Relaxed crystal structures

Sr2BiI (I41/amd), relaxed in r2SCAN+rVV10:
{"group": "I4_1/amd", "origin": 1, "cell": {"a": 6.737, "c": 13.934}, "sites": [["Bi", "4a", 0, 0, 0], ["I", "4b", 0, 0, 0.5], ["Sr", "8e", 0, 0, 0.2346]]}

Sr2BiI (C2/c), relaxed in r2SCAN+rVV10:
{"group": "C2/c", "cell": {"a": 9.645, "b": 19.133, "c": 8.408, "beta": 124.87}, "sites": [["Sr", "8f", 0.2109, 0.0631, 0.2252], ["Sr", "8f", 0.2369, 0.1881, 0.725], ["Bi", "4e", 0, 0.1939, 0.25], ["Bi", "4e", 0, 0.9313, 0.25], ["I", "4e", 0, 0.4443, 0.25], ["I", "4e", 0, 0.6803, 0.25]]}

Ba2BiI (C2/c), relaxed in r2SCAN+rVV10:
{"group": "C2/c", "cell": {"a": 10.121, "b": 20.104, "c": 8.79, "beta": 125.06}, "sites": [["Ba", "8f", 0.2179, 0.063, 0.2295], ["Ba", "8f", 0.239, 0.1881, 0.7289], ["Bi", "4e", 0, 0.1925, 0.25], ["Bi", "4e", 0, 0.9327, 0.25], ["I", "4e", 0, 0.4422, 0.25], ["I", "4e", 0, 0.6825, 0.25]]}

Ca2BiI (C2/c), relaxed in r2SCAN+rVV10:
{"group": "C2/c", "cell": {"a": 9.184, "b": 18.227, "c": 8.028, "beta": 124.63}, "sites": [["Ca", "8f", 0.206, 0.0631, 0.2216], ["Ca", "8f", 0.2351, 0.188, 0.7215], ["Bi", "4e", 0, 0.1946, 0.25], ["Bi", "4e", 0, 0.9308, 0.25], ["I", "4e", 0, 0.4447, 0.25], ["I", "4e", 0, 0.6799, 0.25]]}

Ca3MgBi2I2 (Cc), relaxed in r2SCAN:
{"group": "Cc", "cell": {"a": 9.336, "b": 18.241, "c": 8.036, "beta": 124.36}, "sites": [["Mg", "4a", 0.175, 0.063, 0.201], ["Ca", "4a", 0.8515, 0.0638, 0.3159], ["Ca", "4a", 0.3179, 0.1852, 0.7695], ["Ca", "4a", 0.8311, 0.1888, 0.8151], ["Bi", "4a", 0.0729, 0.1931, 0.2949], ["Bi", "4a", 0.0762, 0.9311, 0.2975], ["I", "4a", 0.089, 0.441, 0.3197], ["I", "4a", 0.0819, 0.6863, 0.2967]]}

Sr7MgBi4I4 (Pc), relaxed in r2SCAN+rVV10:
{"group": "Pn", "cell": {"a": 9.672, "b": 18.967, "c": 8.337, "beta": 124.65}, "sites": [["Mg", "2a", 0.088, 0.8135, 0.143], ["Sr", "2a", 0.7226, 0.3112, 0.2333], ["Sr", "2a", 0.7827, 0.8126, 0.2785], ["Sr", "2a", 0.286, 0.3143, 0.266], ["Sr", "2a", 0.2459, 0.9374, 0.7288], ["Sr", "2a", 0.7457, 0.4357, 0.7231], ["Sr", "2a", 0.7596, 0.9412, 0.7621], ["Sr", "2a", 0.2645, 0.4359, 0.7708], ["Bi", "2a", 0.0004, 0.9406, 0.2468], ["Bi", "2a", 0.5057, 0.4435, 0.2469], ["Bi", "2a", 0.0067, 0.6846, 0.2511], ["Bi", "2a", 0.5061, 0.1808, 0.2578], ["I", "2a", 0.0124, 0.193, 0.2706], ["I", "2a", 0.5061, 0.6926, 0.2505], ["I", "2a", 0.0036, 0.4324, 0.2469], ["I", "2a", 0.5063, 0.9335, 0.2475]]}

Ca15MgBi8I8 (Pc), relaxed in r2SCAN+rVV10:
{"group": "Pc", "cell": {"a": 18.405, "b": 18.191, "c": 8.065, "beta": 125.16}, "sites": [["Mg", "2a", 0.0254, 0.8135, 0.1513], ["Ca", "2a", 0.5084, 0.8131, 0.2243], ["Ca", "2a", 0.7584, 0.3139, 0.2277], ["Ca", "2a", 0.2573, 0.3112, 0.2237], ["Ca", "2a", 0.7428, 0.8124, 0.2755], ["Ca", "2a", 0.2458, 0.8128, 0.2781], ["Ca", "2a", 0.4931, 0.3131, 0.2814], ["Ca", "2a", 0.9907, 0.3142, 0.2685], ["Ca", "2a", 0.2416, 0.9352, 0.7184], ["Ca", "2a", 0.7455, 0.9405, 0.7283], ["Ca", "2a", 0.9903, 0.436, 0.7215], ["Ca", "2a", 0.4931, 0.4385, 0.7217], ["Ca", "2a", 0.0026, 0.9401, 0.7644], ["Ca", "2a", 0.5082, 0.9384, 0.7818], ["Ca", "2a", 0.7575, 0.4366, 0.7782], ["Ca", "2a", 0.2568, 0.4377, 0.7762], ["Bi", "2a", 0.125, 0.9444, 0.244], ["Bi", "2a", 0.626, 0.9435, 0.2544], ["Bi", "2a", 0.8749, 0.4445, 0.2508], ["Bi", "2a", 0.3735, 0.4438, 0.2482], ["Bi", "2a", 0.1247, 0.6814, 0.2492], ["Bi", "2a", 0.6254, 0.681, 0.2539], ["Bi", "2a", 0.874, 0.181, 0.2485], ["Bi", "2a", 0.3759, 0.1807, 0.2508], ["I", "2a", 0.1314, 0.1941, 0.2706], ["I", "2a", 0.6253, 0.1944, 0.2512], ["I", "2a", 0.8726, 0.6935, 0.2485], ["I", "2a", 0.3768, 0.694, 0.2535], ["I", "2a", 0.1249, 0.4312, 0.2496], ["I", "2a", 0.6242, 0.4304, 0.2495], ["I", "2a", 0.874, 0.9305, 0.2501], ["I", "2a", 0.3749, 0.9314, 0.2491]]}

CaMgBiI (P-3m1), relaxed in r2SCAN+rVV10:
{"group": "P-3m1", "cell": {"a": 4.669, "c": 14.447}, "sites": [["Bi", "2d", "1/3", "2/3", 0.1381], ["Mg", "2d", "1/3", "2/3", 0.9326], ["Ca", "2c", 0, 0, 0.2686], ["I", "2d", "1/3", "2/3", 0.6162]]}

BaMgBiI (P-3m1), relaxed in optB88-vdW:
{"group": "P-3m1", "cell": {"a": 4.928, "c": 15.311}, "sites": [["Bi", "2d", "1/3", "2/3", 0.1275], ["Mg", "2d", "1/3", "2/3", 0.9334], ["Ba", "2c", 0, 0, 0.2698], ["I", "2d", "1/3", "2/3", 0.6057]]}

SrMgBiI (P-3m1), relaxed in r2SCAN+rVV10:
{"group": "P-3m1", "cell": {"a": 4.781, "c": 14.868}, "sites": [["Bi", "2d", "1/3", "2/3", 0.1319], ["Mg", "2d", "1/3", "2/3", 0.9331], ["Sr", "2c", 0, 0, 0.2687], ["I", "2d", "1/3", "2/3", 0.6117]]}

CaMgBiI (R-3m), relaxed in r2SCAN+rVV10:
{"group": "R-3m", "cell": {"a": 4.671, "c": 43.372}, "sites": [["Bi", "6c", 0, 0, 0.3793], ["Mg", "6c", 0, 0, 0.3109], ["Ca", "6c", 0, 0, 0.0895], ["I", "6c", 0, 0, 0.7944]]}

CaMgBiI (P3m1), relaxed in r2SCAN+rVV10:
{"group": "P3m1", "cell": {"a": 4.62, "c": 7.54}, "sites": [["Bi", "1a", 0, 0, 0], ["Ca", "1c", "2/3", "1/3", 0.2341], ["I", "1b", "1/3", "2/3", 0.4851], ["Mg", "1b", "1/3", "2/3", 0.8682]]}
